Relaxed crystal structures

CsScS2 (P63/mmc), relaxed in r2SCAN:
{"group": "P6_3/mmc", "cell": {"a": 3.879, "c": 15.891}, "sites": [["Sc", "2a", 0, 0, 0], ["Cs", "2c", "1/3", "2/3", 0.25], ["S", "4f", "1/3", "2/3", 0.5867]]}

BaThN2 (P63/mmc), relaxed in r2SCAN:
{"group": "P6_3/mmc", "cell": {"a": 3.755, "c": 12.875}, "sites": [["Ba", "2c", "1/3", "2/3", 0.25], ["Th", "2a", 0, 0, 0], ["N", "4f", "1/3", "2/3", 0.5982]]}

RbYSe2 (P63/mmc), relaxed in r2SCAN:
{"group": "P6_3/mmc", "cell": {"a": 4.221, "c": 15.919}, "sites": [["Y", "2a", 0, 0, 0], ["Rb", "2c", "1/3", "2/3", 0.25], ["Se", "4f", "1/3", "2/3", 0.598]]}
